Relaxed surfaces of Sr2B2N2NiPd (Pccm)

Miller indices refer to the conventional cell with roughly a = 7.8 Å, b = 5.4 Å, c = 5.4 Å. A slab's termination, or an adsorbate's site, needn't be the most stable one. Unless it was free, the lattice is the bulk crystal's, which may come from another functional.

A (100) slab (8 B, 8 N, 4 Ni, 4 Pd and 8 Sr atoms), relaxed in r2SCAN:
32
Lattice="5.3616 0 0 0 5.3603 0 0 0 28.3489" pbc="T T F"
Sr 4.007 0 7.681
Sr 1.355 2.68 7.681
N 1.291 0 7.768
N 4.07 2.68 7.768
B 1.228 0 9.135
B 4.134 2.68 9.135
Ni 0 1.34 10.289
Pd 2.681 1.34 10.281
Ni 0 4.02 10.289
Pd 2.681 4.02 10.281
B 4.131 0 11.458
B 1.231 2.68 11.458
N 4.053 0 12.827
N 1.308 2.68 12.827
Sr 1.352 0 12.875
Sr 4.009 2.68 12.875
N 1.308 0 15.522
Sr 4.009 0 15.474
Sr 1.352 2.68 15.474
N 4.053 2.68 15.522
B 1.231 0 16.891
B 4.131 2.68 16.891
Ni 0 1.34 18.06
Pd 2.681 1.34 18.068
Ni 0 4.02 18.06
Pd 2.681 4.02 18.068
B 4.134 0 19.214
B 1.228 2.68 19.214
N 4.07 0 20.581
N 1.291 2.68 20.581
Sr 1.355 0 20.668
Sr 4.007 2.68 20.668

A (100) slab with B2NiPdSr2 beyond the crystal's formula (16 B, 14 N, 8 Ni, 8 Pd and 16 Sr atoms), relaxed in r2SCAN:
62
Lattice="7.5815 0 0 -0.0019 7.5815 0 0 0 28.3489" pbc="T T F"
Sr 2.828 0.869 7.644
Sr 6.696 0.886 7.624
Sr 6.711 4.753 7.644
N 0.983 2.789 7.731
Sr 2.825 4.755 7.686
N 4.79 6.598 7.731
N 0.945 6.634 7.753
B 1.05 2.751 9.101
B 4.829 6.531 9.101
B 0.876 6.703 9.135
B 4.626 2.955 9.553
Pd 4.744 0.939 10.219
Pd 6.642 2.837 10.219
Ni 0.945 0.934 10.28
Ni 2.814 2.826 10.261
Pd 0.947 4.735 10.279
Ni 4.754 4.766 10.261
Pd 2.845 6.634 10.279
Ni 6.646 6.637 10.28
B 6.718 0.863 11.44
B 2.747 1.032 11.455
B 2.922 4.659 11.46
B 6.549 4.834 11.455
N 6.652 0.929 12.813
N 2.822 0.959 12.826
N 2.855 4.725 12.828
N 6.621 4.76 12.826
Sr 0.931 2.849 12.889
Sr 4.746 2.834 12.877
Sr 0.952 6.627 12.886
Sr 4.731 6.65 12.889
Sr 2.848 0.932 15.46
Sr 6.627 0.954 15.463
N 0.958 2.822 15.523
N 4.724 2.857 15.521
Sr 2.833 4.747 15.472
Sr 6.649 4.733 15.46
N 4.758 6.622 15.523
N 0.928 6.652 15.536
B 1.031 2.747 16.894
B 4.658 2.923 16.889
B 4.832 6.55 16.894
B 0.861 6.718 16.909
Ni 0.934 0.945 18.069
Pd 4.734 0.948 18.07
Ni 2.825 2.815 18.088
Pd 6.633 2.847 18.07
Pd 0.938 4.745 18.13
Ni 4.765 4.755 18.088
Pd 2.835 6.642 18.13
Ni 6.635 6.647 18.069
B 2.954 4.626 18.796
B 6.703 0.878 19.214
B 2.751 1.05 19.248
B 6.53 4.83 19.248
N 6.634 0.947 20.596
N 2.789 0.984 20.618
N 6.597 4.792 20.618
Sr 0.868 2.828 20.705
Sr 4.754 2.826 20.663
Sr 0.884 6.696 20.725
Sr 4.751 6.712 20.705

A (100) slab with B2Ni2Pd2Sr4 beyond the crystal's formula (14 B, 12 N, 8 Ni, 8 Pd and 16 Sr atoms), relaxed in r2SCAN:
58
Lattice="7.5815 0 0 -0.0019 7.5815 0 0 0 28.3489" pbc="T T F"
Sr 2.739 0.942 7.69
Sr 6.727 0.969 7.697
Sr 6.749 4.73 7.74
N 0.988 2.806 7.829
Sr 2.754 4.718 7.776
N 0.919 6.663 7.789
B 1.016 2.767 9.223
B 0.863 6.711 9.177
B 4.849 6.56 9.545
Pd 4.722 0.992 10.197
Ni 0.933 0.942 10.304
Ni 2.784 2.815 10.342
Pd 6.614 2.85 10.293
Pd 0.935 4.752 10.315
Ni 4.764 4.778 10.303
Pd 2.837 6.65 10.252
Ni 6.654 6.662 10.275
B 6.68 0.891 11.439
B 2.803 1.058 11.438
B 2.973 4.623 11.429
B 6.512 4.795 11.471
N 6.654 0.932 12.813
N 2.816 0.957 12.814
N 2.863 4.716 12.803
N 6.621 4.758 12.84
Sr 4.745 2.834 12.915
Sr 0.938 2.852 12.879
Sr 0.953 6.627 12.886
Sr 4.728 6.648 12.879
Sr 2.835 4.748 15.434
Sr 2.851 0.933 15.47
Sr 6.627 0.955 15.462
N 0.958 2.824 15.508
N 4.717 2.865 15.546
Sr 6.641 4.729 15.47
N 0.925 6.65 15.536
N 4.764 6.625 15.535
B 1.068 2.787 16.878
B 4.606 2.958 16.92
B 4.777 6.524 16.911
B 0.9 6.691 16.91
Ni 2.816 2.804 18.046
Pd 6.645 2.829 18.034
Ni 4.795 4.767 18.007
Ni 6.647 6.64 18.045
Ni 0.926 0.919 18.074
Pd 4.742 0.931 18.097
Pd 0.965 4.732 18.056
Pd 2.858 6.589 18.152
B 2.731 1.021 18.804
B 6.563 4.815 19.125
B 6.717 0.87 19.171
N 6.591 4.775 20.519
N 6.661 0.919 20.56
Sr 0.831 2.852 20.609
Sr 4.826 2.864 20.573
Sr 0.853 6.613 20.652
Sr 4.84 6.639 20.659
